Relaxed structures from a DFT study of Ru(dmbd)(CO)3 adsorbed on Al-terminated RuAl(100) precovered with 4.3 C2H5 per nm²

They can include metastable forms and reference structures, such as a clean host or a free molecule. Learned potentials proposed many of the starting structures, and made any amorphous part.

A slab (Al72C23H45O3Ru55), relaxed in rev-vdW-DF2 with the first 72 atoms held:
198
Lattice="12.6974 0 0 0 12.6974 0 0 0 32.5" pbc="T T F"
Al 0 0 6
Al 4.233 0 6
Al 8.465 0 6
Al 2.116 2.116 6
Al 6.349 2.116 6
Al 10.581 2.116 6
Al 0 4.233 6
Al 4.233 4.233 6
Al 8.465 4.233 6
Al 2.116 6.349 6
Al 6.349 6.349 6
Al 10.581 6.349 6
Al 0 8.465 6
Al 4.233 8.465 6
Al 8.465 8.465 6
Al 2.116 10.581 6
Al 6.349 10.581 6
Al 10.581 10.581 6
Ru 2.116 0 7.496
Ru 6.349 0 7.496
Ru 10.581 0 7.496
Ru 0 2.116 7.496
Ru 4.233 2.116 7.496
Ru 8.465 2.116 7.496
Ru 2.116 4.233 7.496
Ru 6.349 4.233 7.496
Ru 10.581 4.233 7.496
Ru 0 6.349 7.496
Ru 4.233 6.349 7.496
Ru 8.465 6.349 7.496
Ru 2.116 8.465 7.496
Ru 6.349 8.465 7.496
Ru 10.581 8.465 7.496
Ru 0 10.581 7.496
Ru 4.233 10.581 7.496
Ru 8.465 10.581 7.496
Al 0 0 8.993
Al 4.233 0 8.993
Al 8.465 0 8.993
Al 2.116 2.116 8.993
Al 6.349 2.116 8.993
Al 10.581 2.116 8.993
Al 0 4.233 8.993
Al 4.233 4.233 8.993
Al 8.465 4.233 8.993
Al 2.116 6.349 8.993
Al 6.349 6.349 8.993
Al 10.581 6.349 8.993
Al 0 8.465 8.993
Al 4.233 8.465 8.993
Al 8.465 8.465 8.993
Al 2.116 10.581 8.993
Al 6.349 10.581 8.993
Al 10.581 10.581 8.993
Ru 2.116 0 10.489
Ru 6.349 0 10.489
Ru 10.581 0 10.489
Ru 0 2.116 10.489
Ru 4.233 2.116 10.489
Ru 8.465 2.116 10.489
Ru 2.116 4.233 10.489
Ru 6.349 4.233 10.489
Ru 10.581 4.233 10.489
Ru 0 6.349 10.489
Ru 4.233 6.349 10.489
Ru 8.465 6.349 10.489
Ru 2.116 8.465 10.489
Ru 6.349 8.465 10.489
Ru 10.581 8.465 10.489
Ru 0 10.581 10.489
Ru 4.233 10.581 10.489
Ru 8.465 10.581 10.489
Al 8.471 0.004 11.978
Al 2.125 2.116 11.979
Al 6.356 2.12 11.965
Al 10.583 2.122 11.96
Al 0 4.221 11.954
Al 4.244 4.241 11.964
Al 8.46 4.224 11.981
Al 6.338 6.347 11.971
Al 2.112 6.355 11.977
Al 10.571 6.365 11.956
Al 8.46 8.443 11.983
Al 0.01 8.492 11.976
Al 4.239 8.46 11.979
Al 2.096 10.582 12.006
Al 6.335 10.582 11.959
Al 10.595 10.578 11.966
Al 0.014 12.691 11.968
Al 4.224 12.681 11.964
Ru 2.079 0.011 13.536
Ru 6.381 0.009 13.499
Ru 0.05 2.087 13.509
Ru 4.229 2.114 13.483
Ru 8.457 2.113 13.547
Ru 2.118 4.234 13.516
Ru 6.388 4.215 13.534
Ru 10.558 4.235 13.489
Ru 8.461 6.331 13.52
Ru 0.009 6.354 13.466
Ru 4.178 6.372 13.516
Ru 2.152 8.467 13.549
Ru 6.355 8.469 13.52
Ru 10.556 8.51 13.522
Ru 4.197 10.533 13.519
Ru 8.475 10.551 13.475
Ru 10.611 12.687 13.454
Ru 12.692 10.633 13.572
Al 10.602 2.103 14.737
Al 4.248 4.248 14.747
Al 12.681 4.215 14.73
Al 10.595 6.37 14.737
Al 0.005 8.483 14.737
Al 4.227 12.674 14.708
Al 6.323 6.338 14.755
Al 6.348 10.597 14.753
Al 6.319 2.111 14.864
Al 10.55 10.631 14.947
Al 8.518 12.671 14.899
Al 8.457 8.421 15.033
Al 12.685 0.031 15.073
Al 2.177 2.137 15.061
Al 8.488 4.239 15.082
Al 2.051 6.343 15.052
Al 4.255 8.431 15.067
Al 2.111 10.582 15.082
O 10.011 11.058 16.797
C 9.079 11.922 16.764
O 6.233 1.955 16.853
H 4.343 3.518 16.86
H 6.119 6.733 16.928
H 10.632 1.559 17.012
H 12.162 2.488 17.007
H 0.79 4.233 17.044
C 1.571 6.294 17.029
H 10.136 6.614 17.003
C 8.676 8.267 17.034
C 12.443 0.315 17.061
C 2.591 2.175 17.059
C 8.755 4.025 17.073
H 12.224 5.5 17.079
C 4.447 8.164 17.063
C 2.248 10.761 17.086
H 8.813 2.93 17.214
H 3.074 1.197 17.259
H 9.778 4.379 17.309
H 4.553 5.986 17.302
H 1.163 7.293 17.267
H 10.843 8.22 17.343
H 2.233 11.85 17.26
C 6.919 1.146 17.43
C 11.676 1.582 17.409
C 0.539 5.243 17.439
H 8.655 9.289 17.431
H 3.259 10.437 17.387
H 0.733 0.353 17.541
C 5.158 6.888 17.482
C 9.954 7.591 17.52
H 7.798 7.749 17.452
H 3.451 8.195 17.531
H 4.994 9.028 17.471
H 0.189 10.112 17.547
H 5.51 11.116 17.494
H 11.929 12.145 17.502
C 3.497 3.296 17.557
H 1.674 2.172 17.669
H 2.946 4.234 17.696
H 2.468 6.197 17.66
H 6.728 4.337 17.859
C 1.205 10.08 17.981
C 7.771 4.608 18.092
H 7.822 5.706 18.113
H 1.452 9.021 18.144
H 6.854 10.003 18.065
C 6.37 10.977 18.157
Ru 7.885 12.579 18.338
H 11.55 1.749 18.491
H 4.009 3.065 18.509
H 0.444 5.105 18.532
H 5.47 6.872 18.542
H 9.941 7.33 18.594
H 1.13 10.546 18.979
H 4.352 12.524 18.993
H 7.976 4.258 19.119
H 8.516 10.019 19.188
C 8.986 1.149 19.257
C 6.238 11.595 19.459
C 8.584 10.97 19.717
C 4.94 12.231 19.875
O 9.55 1.876 19.958
H 9.516 11.102 20.271
C 7.406 11.575 20.285
H 4.332 11.499 20.435
H 5.076 0.416 20.513
C 7.439 12.211 21.647
H 6.82 0.418 21.718
H 8.468 12.473 21.927
H 7.068 11.491 22.395

A slab (Al72C23H45O3Ru55), relaxed in rev-vdW-DF2 with the first 72 atoms held:
198
Lattice="12.6974 0 0 0 12.6974 0 0 0 32.5" pbc="T T F"
Al 0 0 6
Al 4.233 0 6
Al 8.465 0 6
Al 2.116 2.116 6
Al 6.349 2.116 6
Al 10.581 2.116 6
Al 0 4.233 6
Al 4.233 4.233 6
Al 8.465 4.233 6
Al 2.116 6.349 6
Al 6.349 6.349 6
Al 10.581 6.349 6
Al 0 8.465 6
Al 4.233 8.465 6
Al 8.465 8.465 6
Al 2.116 10.581 6
Al 6.349 10.581 6
Al 10.581 10.581 6
Ru 2.116 0 7.496
Ru 6.349 0 7.496
Ru 10.581 0 7.496
Ru 0 2.116 7.496
Ru 4.233 2.116 7.496
Ru 8.465 2.116 7.496
Ru 2.116 4.233 7.496
Ru 6.349 4.233 7.496
Ru 10.581 4.233 7.496
Ru 0 6.349 7.496
Ru 4.233 6.349 7.496
Ru 8.465 6.349 7.496
Ru 2.116 8.465 7.496
Ru 6.349 8.465 7.496
Ru 10.581 8.465 7.496
Ru 0 10.581 7.496
Ru 4.233 10.581 7.496
Ru 8.465 10.581 7.496
Al 0 0 8.993
Al 4.233 0 8.993
Al 8.465 0 8.993
Al 2.116 2.116 8.993
Al 6.349 2.116 8.993
Al 10.581 2.116 8.993
Al 0 4.233 8.993
Al 4.233 4.233 8.993
Al 8.465 4.233 8.993
Al 2.116 6.349 8.993
Al 6.349 6.349 8.993
Al 10.581 6.349 8.993
Al 0 8.465 8.993
Al 4.233 8.465 8.993
Al 8.465 8.465 8.993
Al 2.116 10.581 8.993
Al 6.349 10.581 8.993
Al 10.581 10.581 8.993
Ru 2.116 0 10.489
Ru 6.349 0 10.489
Ru 10.581 0 10.489
Ru 0 2.116 10.489
Ru 4.233 2.116 10.489
Ru 8.465 2.116 10.489
Ru 2.116 4.233 10.489
Ru 6.349 4.233 10.489
Ru 10.581 4.233 10.489
Ru 0 6.349 10.489
Ru 4.233 6.349 10.489
Ru 8.465 6.349 10.489
Ru 2.116 8.465 10.489
Ru 6.349 8.465 10.489
Ru 10.581 8.465 10.489
Ru 0 10.581 10.489
Ru 4.233 10.581 10.489
Ru 8.465 10.581 10.489
Al 8.458 0.002 11.953
Al 2.126 2.113 11.978
Al 6.339 2.115 11.992
Al 10.578 2.117 11.962
Al 0.001 4.235 11.95
Al 4.234 4.232 11.958
Al 8.463 4.231 11.955
Al 6.354 6.349 11.989
Al 2.117 6.351 11.97
Al 10.578 6.354 11.979
Al 0.003 8.463 11.957
Al 4.231 8.47 11.96
Al 8.465 8.463 11.954
Al 2.122 10.588 11.996
Al 6.343 10.587 12
Al 10.583 10.571 11.982
Al 0.002 12.694 11.95
Al 4.237 12.692 11.966
Ru 2.115 0.007 13.512
Ru 6.35 0.002 13.529
Ru 0.025 2.116 13.496
Ru 4.229 2.116 13.521
Ru 8.435 2.12 13.509
Ru 2.111 4.208 13.513
Ru 6.351 4.237 13.519
Ru 10.583 4.26 13.509
Ru 8.469 6.342 13.508
Ru 12.672 6.345 13.518
Ru 4.258 6.351 13.517
Ru 2.118 8.49 13.52
Ru 6.346 8.468 13.504
Ru 10.587 8.461 13.511
Ru 4.235 10.578 13.542
Ru 8.473 10.583 13.497
Ru 12.691 10.578 13.506
Ru 10.579 12.667 13.5
Al 10.58 2.114 14.717
Al 2.115 6.346 14.748
Al 8.465 8.465 14.727
Al 12.693 12.695 14.74
Al 4.233 4.234 14.75
Al 8.467 4.234 14.762
Al 12.693 4.227 14.763
Al 0.001 8.465 14.76
Al 4.237 8.468 14.776
Al 4.234 12.695 14.763
Al 8.466 12.695 14.753
Al 2.13 2.101 15.05
Al 6.381 6.361 15.039
Al 2.1 10.614 15.045
Al 6.375 10.574 15.048
Al 10.581 10.553 15.049
Al 6.325 2.12 15.052
Al 10.562 6.37 15.056
C 1.815 10.69 17.041
C 2.013 2.203 17.069
C 6.299 2.246 17.066
C 10.488 6.307 17.076
C 6.383 6.552 17.056
H 4.969 8.233 17.103
C 10.58 10.522 17.068
C 6.607 10.604 17.055
H 0.306 3.583 17.204
H 8.849 4.85 17.231
H 7.518 11.203 17.246
H 0.92 11.323 17.195
H 6.167 3.319 17.306
H 7.302 7.1 17.34
H 0.816 8.741 17.265
H 5.381 1.75 17.435
H 12.561 1.875 17.352
H 2.781 2.927 17.405
H 9.934 7.2 17.425
H 6.868 9.587 17.407
H 11.385 9.839 17.398
H 9.639 10.04 17.398
H 2.311 1.226 17.498
H 8.446 2.219 17.513
H 10.464 4.149 17.468
H 6.481 5.556 17.525
H 11.514 6.428 17.476
H 4.248 6.66 17.506
H 2.641 11.242 17.522
H 5.087 12.125 17.494
H 11.672 12.379 17.483
H 9.916 12.567 17.518
H 7.666 0.629 17.616
C 0.645 2.607 17.62
O 1.841 5.871 17.598
C 5.159 7.266 17.624
C 9.854 5.047 17.668
H 2.517 8.734 17.74
C 7.517 1.705 17.817
C 1.604 9.355 17.753
C 10.733 11.87 17.775
H 4.585 10.47 17.869
C 5.447 11.153 17.886
H 0.618 2.728 18.716
H 5.245 7.538 18.693
H 9.697 5.099 18.759
C 1.856 5.745 18.753
H 1.293 9.472 18.805
H 7.436 1.808 18.915
H 5.711 11.324 18.945
H 10.752 11.784 18.875
H 4.598 3.936 18.951
H 2.625 2.873 19.764
H 5.346 5.332 19.77
C 4.894 4.345 19.926
H 5.676 3.676 20.327
Ru 1.841 5.54 20.649
C 2.615 3.464 20.682
C 12.689 5.052 20.847
C 3.725 4.364 20.869
O 11.595 4.718 20.991
C 1.717 7.428 20.976
O 1.679 8.546 21.264
H 5.147 6.713 21.358
H 2.172 2.95 21.537
C 3.619 5.28 21.963
C 4.668 6.315 22.261
C 2.417 5.182 22.755
H 4.237 7.154 22.824
H 5.457 5.869 22.89
H 2.039 4.205 23.06
H 2.256 5.969 23.496

A slab (Al72C23H45O3Ru55), relaxed in rev-vdW-DF2 with the first 72 atoms held:
198
Lattice="12.6974 0 0 0 12.6974 0 0 0 32.5" pbc="T T F"
Al 0 0 6
Al 4.233 0 6
Al 8.465 0 6
Al 2.116 2.116 6
Al 6.349 2.116 6
Al 10.581 2.116 6
Al 0 4.233 6
Al 4.233 4.233 6
Al 8.465 4.233 6
Al 2.116 6.349 6
Al 6.349 6.349 6
Al 10.581 6.349 6
Al 0 8.465 6
Al 4.233 8.465 6
Al 8.465 8.465 6
Al 2.116 10.581 6
Al 6.349 10.581 6
Al 10.581 10.581 6
Ru 2.116 0 7.496
Ru 6.349 0 7.496
Ru 10.581 0 7.496
Ru 0 2.116 7.496
Ru 4.233 2.116 7.496
Ru 8.465 2.116 7.496
Ru 2.116 4.233 7.496
Ru 6.349 4.233 7.496
Ru 10.581 4.233 7.496
Ru 0 6.349 7.496
Ru 4.233 6.349 7.496
Ru 8.465 6.349 7.496
Ru 2.116 8.465 7.496
Ru 6.349 8.465 7.496
Ru 10.581 8.465 7.496
Ru 0 10.581 7.496
Ru 4.233 10.581 7.496
Ru 8.465 10.581 7.496
Al 0 0 8.993
Al 4.233 0 8.993
Al 8.465 0 8.993
Al 2.116 2.116 8.993
Al 6.349 2.116 8.993
Al 10.581 2.116 8.993
Al 0 4.233 8.993
Al 4.233 4.233 8.993
Al 8.465 4.233 8.993
Al 2.116 6.349 8.993
Al 6.349 6.349 8.993
Al 10.581 6.349 8.993
Al 0 8.465 8.993
Al 4.233 8.465 8.993
Al 8.465 8.465 8.993
Al 2.116 10.581 8.993
Al 6.349 10.581 8.993
Al 10.581 10.581 8.993
Ru 2.116 0 10.489
Ru 6.349 0 10.489
Ru 10.581 0 10.489
Ru 0 2.116 10.489
Ru 4.233 2.116 10.489
Ru 8.465 2.116 10.489
Ru 2.116 4.233 10.489
Ru 6.349 4.233 10.489
Ru 10.581 4.233 10.489
Ru 0 6.349 10.489
Ru 4.233 6.349 10.489
Ru 8.465 6.349 10.489
Ru 2.116 8.465 10.489
Ru 6.349 8.465 10.489
Ru 10.581 8.465 10.489
Ru 0 10.581 10.489
Ru 4.233 10.581 10.489
Ru 8.465 10.581 10.489
Al 8.464 8.466 11.946
Al 8.458 0.007 11.96
Al 2.12 2.114 11.957
Al 6.364 2.111 11.995
Al 10.574 2.118 11.988
Al 4.232 4.236 11.954
Al 8.468 4.224 11.958
Al 12.693 4.238 11.952
Al 6.344 6.346 11.985
Al 10.582 6.343 11.987
Al 2.118 6.359 11.975
Al 0.006 8.47 11.962
Al 4.225 8.46 11.959
Al 2.11 10.574 11.986
Al 6.343 10.587 11.993
Al 10.588 10.583 11.993
Al 4.24 12.695 11.955
Al 12.693 12.688 11.953
Ru 4.259 2.117 13.502
Ru 8.478 2.116 13.531
Ru 12.68 2.113 13.492
Ru 2.114 4.24 13.515
Ru 6.349 4.237 13.506
Ru 10.583 4.228 13.529
Ru 4.245 6.343 13.535
Ru 8.466 6.343 13.487
Ru 12.679 6.352 13.519
Ru 2.115 8.489 13.537
Ru 6.34 8.459 13.495
Ru 10.584 8.47 13.495
Ru 4.232 10.579 13.508
Ru 8.455 10.587 13.491
Ru 12.696 10.583 13.544
Ru 2.118 12.671 13.497
Ru 6.345 12.696 13.538
Ru 10.578 12.692 13.505
Al 12.692 0 14.747
Al 2.117 2.096 14.732
Al 12.687 4.227 14.749
Al 8.461 8.464 14.709
Al 4.242 4.227 14.759
Al 8.468 4.235 14.754
Al 2.104 6.367 14.816
Al 4.238 8.466 14.76
Al 12.685 8.47 14.769
Al 4.234 12.695 14.755
Al 8.465 12.692 14.759
Al 6.377 2.135 15.041
Al 6.386 6.349 15.032
Al 10.56 6.371 15.018
Al 6.349 10.557 15.047
Al 10.551 10.575 15.038
Al 10.591 2.097 15.053
Al 2.131 10.592 15.068
C 10.955 1.852 17.039
C 6.332 2.345 17.048
O 1.841 6.255 17.035
C 10.403 6.414 17.033
C 10.303 10.471 17.041
H 11.651 0.986 17.092
H 8.696 5.044 17.072
C 6.416 6.451 17.053
H 4.734 7.851 17.142
C 6.307 10.332 17.054
C 2.287 10.838 17.073
H 9.405 9.844 17.211
H 3.226 11.403 17.248
H 4.373 3.297 17.329
H 6.893 3.266 17.297
H 9.908 7.359 17.326
H 7.025 9.53 17.314
H 5.314 9.917 17.31
H 4.33 1.534 17.437
H 11.567 2.703 17.401
H 7.254 7.11 17.352
H 1.485 11.535 17.384
H 10.022 11.471 17.418
H 6.904 1.524 17.506
H 10.236 4.296 17.52
H 6.651 5.461 17.48
H 11.422 6.47 17.461
H 11.846 8.972 17.455
H 9.159 0.762 17.636
C 9.651 5.221 17.613
H 4.329 6.19 17.578
C 4.949 2.415 17.686
C 5.117 6.951 17.666
H 7.536 12.021 17.702
H 1.389 8.971 17.798
H 3.153 8.955 17.771
H 5.794 12.329 17.768
C 11.47 9.933 17.862
H 12.32 10.632 17.854
C 6.562 11.556 17.929
C 9.787 1.598 17.99
C 1.797 5.629 18.029
C 2.281 9.597 17.969
H 9.12 2.469 18.068
O 1.647 1.773 18.342
H 9.355 5.334 18.673
H 5.199 7.236 18.73
H 4.982 2.488 18.788
C 1.721 2.826 18.802
H 11.21 9.742 18.919
H 10.111 1.335 19.014
H 2.304 9.846 19.046
H 6.566 11.321 19.009
H 11.623 4.98 19.143
H 12.026 7.286 19.542
Ru 1.767 4.583 19.598
C 12.281 4.664 19.95
C 3.657 4.766 19.93
O 4.759 4.854 20.254
H 11.982 3.728 20.426
C 12.528 7.152 20.509
H 0.688 7.836 20.553
C 0.207 5.712 20.716
H 11.813 7.458 21.292
C 1.228 5.3 21.633
H 0.677 3.166 21.706
C 1.498 3.884 21.688
H 2.197 7.226 21.949
H 2.372 3.575 22.266
C 2.01 6.276 22.466
H 2.976 5.847 22.766
H 1.45 6.502 23.389

A slab (Al72C23H45O3Ru55), relaxed in rev-vdW-DF2 with the first 72 atoms held:
198
Lattice="12.6974 0 0 0 12.6974 0 0 0 32.5" pbc="T T F"
Al 0 0 6
Al 4.233 0 6
Al 8.465 0 6
Al 2.116 2.116 6
Al 6.349 2.116 6
Al 10.581 2.116 6
Al 0 4.233 6
Al 4.233 4.233 6
Al 8.465 4.233 6
Al 2.116 6.349 6
Al 6.349 6.349 6
Al 10.581 6.349 6
Al 0 8.465 6
Al 4.233 8.465 6
Al 8.465 8.465 6
Al 2.116 10.581 6
Al 6.349 10.581 6
Al 10.581 10.581 6
Ru 2.116 0 7.496
Ru 6.349 0 7.496
Ru 10.581 0 7.496
Ru 0 2.116 7.496
Ru 4.233 2.116 7.496
Ru 8.465 2.116 7.496
Ru 2.116 4.233 7.496
Ru 6.349 4.233 7.496
Ru 10.581 4.233 7.496
Ru 0 6.349 7.496
Ru 4.233 6.349 7.496
Ru 8.465 6.349 7.496
Ru 2.116 8.465 7.496
Ru 6.349 8.465 7.496
Ru 10.581 8.465 7.496
Ru 0 10.581 7.496
Ru 4.233 10.581 7.496
Ru 8.465 10.581 7.496
Al 0 0 8.993
Al 4.233 0 8.993
Al 8.465 0 8.993
Al 2.116 2.116 8.993
Al 6.349 2.116 8.993
Al 10.581 2.116 8.993
Al 0 4.233 8.993
Al 4.233 4.233 8.993
Al 8.465 4.233 8.993
Al 2.116 6.349 8.993
Al 6.349 6.349 8.993
Al 10.581 6.349 8.993
Al 0 8.465 8.993
Al 4.233 8.465 8.993
Al 8.465 8.465 8.993
Al 2.116 10.581 8.993
Al 6.349 10.581 8.993
Al 10.581 10.581 8.993
Ru 2.116 0 10.489
Ru 6.349 0 10.489
Ru 10.581 0 10.489
Ru 0 2.116 10.489
Ru 4.233 2.116 10.489
Ru 8.465 2.116 10.489
Ru 2.116 4.233 10.489
Ru 6.349 4.233 10.489
Ru 10.581 4.233 10.489
Ru 0 6.349 10.489
Ru 4.233 6.349 10.489
Ru 8.465 6.349 10.489
Ru 2.116 8.465 10.489
Ru 6.349 8.465 10.489
Ru 10.581 8.465 10.489
Ru 0 10.581 10.489
Ru 4.233 10.581 10.489
Ru 8.465 10.581 10.489
Al 12.695 4.231 11.946
Al 0.003 12.695 11.95
Al 8.459 -0.001 11.951
Al 2.127 2.108 11.978
Al 6.343 2.118 11.988
Al 10.58 2.118 11.962
Al 4.238 4.231 11.956
Al 8.461 4.237 11.959
Al 6.356 6.348 11.996
Al 2.118 6.352 11.968
Al 10.569 6.355 11.983
Al 0.002 8.466 11.954
Al 4.23 8.469 11.961
Al 8.463 8.458 11.96
Al 2.12 10.583 11.996
Al 6.341 10.584 12.001
Al 10.579 10.572 11.981
Al 4.234 12.689 11.963
Ru 2.113 0 13.511
Ru 6.349 0.003 13.52
Ru 0.028 2.116 13.5
Ru 4.238 2.112 13.513
Ru 8.438 2.118 13.505
Ru 2.114 4.206 13.503
Ru 6.354 4.234 13.525
Ru 10.576 4.26 13.511
Ru 4.244 6.35 13.513
Ru 8.468 6.343 13.539
Ru 12.677 6.344 13.497
Ru 2.115 8.484 13.528
Ru 6.345 8.467 13.51
Ru 10.582 8.465 13.512
Ru 4.228 10.577 13.541
Ru 8.468 10.582 13.501
Ru 12.686 10.579 13.503
Ru 10.581 12.669 13.496
Al 10.581 2.113 14.719
Al 4.235 4.23 14.742
Al 12.694 4.228 14.741
Al 8.462 8.469 14.745
Al 12.693 8.464 14.748
Al 8.467 12.696 14.747
Al 12.694 12.696 14.743
Al 8.465 4.23 14.777
Al 2.103 6.336 14.768
Al 4.234 8.466 14.775
Al 4.231 12.693 14.759
Al 2.147 2.096 15.035
Al 6.349 6.354 15.042
Al 6.367 10.58 15.046
Al 10.574 10.561 15.049
Al 6.333 2.119 15.053
Al 10.586 6.376 15.055
Al 2.091 10.609 15.053
H 4.944 8.344 16.961
C 1.77 10.697 17.048
C 2.142 2.076 17.055
C 6.407 2.257 17.073
C 10.916 6.355 17.051
C 6.201 6.546 17.055
C 10.474 10.59 17.069
C 6.527 10.668 17.061
H 7.895 3.876 17.165
O 1.829 5.906 17.217
H 11.713 7.103 17.241
H 0.818 11.251 17.17
H 0.422 0.761 17.339
H 11.389 5.375 17.273
H 7.375 11.346 17.274
H 9.275 12.418 17.315
H 2.911 1.354 17.392
H 0.023 2.482 17.446
H 5.521 2.84 17.393
H 2.493 3.067 17.403
H 4.061 6.856 17.397
H 7.136 7.006 17.415
H 0.848 8.732 17.373
H 6.852 9.683 17.449
H 9.677 9.878 17.361
H 4.891 12.089 17.41
H 6.273 1.254 17.518
H 8.564 2.26 17.479
H 6.159 5.546 17.525
C 5.018 7.382 17.526
H 11.407 10.168 17.488
H 2.533 11.334 17.527
H 11.009 12.669 17.534
C 7.675 2.893 17.644
C 0.8 1.737 17.699
H 2.577 8.775 17.737
C 10.196 11.946 17.719
H 9.276 7.568 17.832
C 1.65 9.37 17.799
H 4.477 10.412 17.78
C 5.296 11.145 17.83
H 8.982 5.821 17.92
C 9.761 6.594 18.02
C 1.506 5.654 18.311
H 5.082 7.708 18.582
H 7.621 3.107 18.727
H 0.834 1.662 18.8
H 10.053 11.885 18.812
H 1.407 9.501 18.867
H 5.497 11.344 18.898
H 10.077 6.6 19.079
H 4.414 4.527 19.237
H 2.651 2.973 19.641
O 11.15 3.632 19.733
C 12.09 4.288 19.855
Ru 0.995 5.329 20.11
H 4.533 6.085 20.094
C 4.338 5.014 20.22
C 0.157 7.052 20.257
O 12.333 8.066 20.426
C 2.266 3.547 20.487
H 5.144 4.597 20.849
C 3.011 4.72 20.859
H 1.766 2.945 21.247
H 3.57 7.389 21.462
C 2.392 5.589 21.815
C 1.104 5.163 22.313
C 3.011 6.885 22.261
H 0.944 4.123 22.602
H 2.24 7.575 22.63
H 0.559 5.881 22.929
H 3.711 6.698 23.093
